Relaxed structures: Pm-3m RbAu(100) on F-43m GaAs(100)

2 cells of RbAu(100) on 2 of GaAs(100), with [01-1] along [001]; the film is strained by −1.3% and −1.3% in the plane and +1.4% along its normal. The learned potential PET-MAD placed the film on the substrate, for up to three pairs of terminations. DFT then relaxed up to 6 Å on each side of the interface, with the rest of the substrate held and the rest of the film rigid, and the same atoms of each slab alone.

The interface (16 As, 12 Au, 16 Ga and 12 Rb atoms), relaxed in r2SCAN+rVV10:
56
Lattice="3.9949 3.9949 0 -3.9949 3.9949 0 0 0 60.48" pbc="T T F"
As 0.002 5.972 6.647
Ga -1.498 5.989 8.433
Ga 1.494 5.989 8.439
As -1.999 3.994 9.759
As 1.998 3.991 9.76
Ga 0 0.022 11.192
Ga -0.001 3.974 11.191
As 0 1.998 12.607
As 0 5.992 12.607
Ga -1.998 1.998 14.02
Ga 1.998 1.998 14.02
As -1.998 3.995 15.432
As 1.997 3.995 15.432
Ga 0 0 16.844
Ga 0 3.995 16.844
As 0 1.998 18.257
As 0 5.992 18.257
Ga -1.998 1.998 19.669
Ga 1.998 1.998 19.669
As -1.998 3.995 21.082
As 1.997 3.995 21.082
Ga 0 0 22.494
Ga 0 3.995 22.494
As -0.029 1.997 23.895
As 0.008 5.992 23.905
Ga 1.975 1.998 25.273
Ga 1.995 5.993 25.358
As -2.023 4.037 26.729
As 1.972 3.953 26.729
Ga -0.047 3.971 28.174
Ga 3.948 4.018 28.173
Au 1.163 5.992 29.172
As -0.249 1.997 29.682
Rb 2.054 3.834 31.713
Rb -1.952 4.142 31.718
Au 0.164 5.979 33.726
Au -0.064 1.994 33.796
Rb -1.961 3.987 35.804
Rb 2.034 3.987 35.804
Au 0.037 1.989 37.854
Au 0.037 5.984 37.854
Rb -1.961 3.987 39.905
Rb 2.034 3.987 39.905
Au 0.037 1.989 41.955
Au 0.037 5.984 41.955
Rb -1.961 3.987 44.006
Rb 2.034 3.987 44.006
Au 0.037 1.989 46.056
Au 0.037 5.984 46.056
Rb -1.961 3.987 48.107
Rb 2.034 3.987 48.107
Au 0.034 1.99 50.082
Au 0.029 5.985 50.162
Rb -1.962 3.981 52.174
Rb 2.04 3.992 52.181
Au 0.042 1.993 53.886

The strained slab of Pm-3m RbAu(100) alone (12 Au and 12 Rb atoms), relaxed in r2SCAN+rVV10:
24
Lattice="3.9949 3.9949 0 -3.9949 3.9949 0 0 0 38.4" pbc="T T F"
Au 0.022 5.991 7.274
Rb -1.966 3.989 8.992
Rb 2.02 3.993 8.99
Au 0.029 1.996 10.99
Au 0.019 5.986 11.084
Rb -1.975 3.985 13.043
Rb 2.02 3.985 13.043
Au 0.022 1.987 15.094
Au 0.023 5.982 15.094
Rb -1.975 3.985 17.144
Rb 2.02 3.985 17.144
Au 0.022 1.987 19.195
Au 0.023 5.982 19.195
Rb -1.975 3.985 21.245
Rb 2.02 3.985 21.245
Au 0.022 1.987 23.296
Au 0.023 5.982 23.296
Rb -1.975 3.985 25.346
Rb 2.02 3.985 25.346
Au 0.02 1.988 27.322
Au 0.014 5.983 27.401
Rb -1.976 3.979 29.413
Rb 2.026 3.99 29.421
Au 0.027 1.991 31.126

The interface (16 As, 12 Au, 16 Ga and 12 Rb atoms), relaxed in r2SCAN+rVV10:
56
Lattice="3.9949 3.9949 0 -3.9949 3.9949 0 0 0 60.48" pbc="T T F"
Ga -3.994 3.994 7.442
As -0.006 2.286 7.537
As -0.003 5.702 7.537
Ga 1.994 1.995 9.045
Ga 1.993 5.991 9.044
As -2 3.992 10.492
As 1.999 3.991 10.491
Ga 0 0 11.9
Ga 0 3.995 11.9
As 0 1.998 13.312
As 0 5.992 13.312
Ga -1.998 1.998 14.725
Ga 1.998 1.998 14.725
As -1.998 3.995 16.137
As 1.997 3.995 16.137
Ga 0 0 17.549
Ga 0 3.995 17.549
As 0 1.998 18.962
As 0 5.992 18.962
Ga -1.998 1.998 20.374
Ga 1.998 1.998 20.374
As -1.998 3.995 21.787
As 1.997 3.995 21.787
Ga 0 4.023 23.218
Ga 0 7.963 23.175
As -0.001 1.965 24.558
As 0 6.023 24.655
Ga -1.935 1.958 26.031
Ga 1.934 1.958 26.03
As -1.714 3.978 27.479
As 1.713 3.977 27.48
Au 0 7.767 28.243
Ga 0 5.157 28.858
Rb -1.827 2.763 30.903
Rb 1.871 2.785 30.924
Au 0.03 0.652 32.904
Au 0.012 4.87 32.915
Rb -1.978 2.762 34.973
Rb 2.018 2.762 34.973
Au 0.02 0.765 37.024
Au 0.02 4.76 37.024
Rb -1.978 2.762 39.074
Rb 2.018 2.762 39.074
Au 0.02 0.765 41.124
Au 0.02 4.76 41.124
Rb -1.978 2.762 43.175
Rb 2.018 2.762 43.175
Au 0.02 0.765 45.225
Au 0.02 4.76 45.225
Rb -1.978 2.762 47.276
Rb 2.018 2.762 47.276
Au 0.012 0.765 49.331
Au 0.017 4.761 49.252
Rb 2.016 2.756 51.343
Rb -1.972 2.768 51.35
Au 0.025 4.763 53.056

The interface (16 As, 12 Au, 16 Ga and 12 Rb atoms), relaxed in r2SCAN+rVV10:
56
Lattice="3.9949 3.9949 0 -3.9949 3.9949 0 0 0 60.48" pbc="T T F"
Ga -3.994 3.994 6.728
As -0.006 2.286 6.823
As -0.003 5.702 6.823
Ga 1.994 1.995 8.33
Ga 1.993 5.991 8.329
As -2 3.992 9.778
As 1.999 3.991 9.777
Ga 0 0 11.185
Ga 0 3.995 11.185
As 0 1.998 12.598
As 0 5.992 12.598
Ga -1.998 1.998 14.01
Ga 1.998 1.998 14.01
As -1.998 3.995 15.423
As 1.997 3.995 15.423
Ga 0 0 16.835
Ga 0 3.995 16.835
As 0 1.998 18.247
As 0 5.992 18.247
Ga -1.998 1.998 19.66
Ga 1.998 1.998 19.66
As -1.998 3.995 21.072
As 1.997 3.995 21.072
Ga -3.995 3.994 22.485
Ga 0 3.997 22.479
As 0.001 2.002 23.89
As 0.002 5.989 23.896
Ga -2.001 5.983 25.327
Ga 2.005 5.982 25.328
As -2.28 3.98 26.833
As 2.286 3.98 26.833
Ga 0.003 4.075 27.038
Rb 0.017 0.99 29.816
Au -2.028 2.965 31.634
Au 1.766 3.243 31.618
Rb -0.192 5.145 33.494
Rb -0.099 1.086 33.66
Au -2.132 3.109 35.627
Au 1.863 3.109 35.627
Rb -0.135 1.111 37.677
Rb -0.135 5.106 37.677
Au -2.132 3.109 39.728
Au 1.863 3.109 39.728
Rb -0.135 1.111 41.778
Rb -0.135 5.106 41.778
Au -2.132 3.109 43.829
Au 1.863 3.109 43.829
Rb -0.135 1.111 45.879
Rb -0.135 5.106 45.879
Au -2.132 3.109 47.929
Au 1.863 3.109 47.929
Rb -0.132 5.103 49.897
Rb -0.141 1.109 50.019
Au -2.135 3.127 51.961
Au 1.863 3.096 51.958
Rb -0.118 5.101 53.766

The strained slab of Pm-3m RbAu(100) alone (12 Au and 12 Rb atoms), relaxed in r2SCAN+rVV10:
24
Lattice="3.9949 3.9949 0 -3.9949 3.9949 0 0 0 38.4" pbc="T T F"
Rb 0.442 1.078 7.301
Au -2.087 2.583 8.914
Au 1.885 3.595 8.904
Rb -0.309 5.09 10.88
Rb -0.048 1.083 11.106
Au -2.115 3.084 13.039
Au 1.88 3.084 13.039
Rb -0.117 1.086 15.089
Rb -0.117 5.081 15.089
Au -2.115 3.084 17.14
Au 1.88 3.084 17.14
Rb -0.117 1.086 19.19
Rb -0.117 5.081 19.19
Au -2.115 3.084 21.241
Au 1.88 3.084 21.241
Rb -0.117 1.086 23.291
Rb -0.117 5.081 23.291
Au -2.115 3.084 25.342
Au 1.88 3.084 25.342
Rb -0.115 5.078 27.31
Rb -0.123 1.084 27.431
Au -2.117 3.102 29.373
Au 1.881 3.071 29.37
Rb -0.1 5.076 31.178
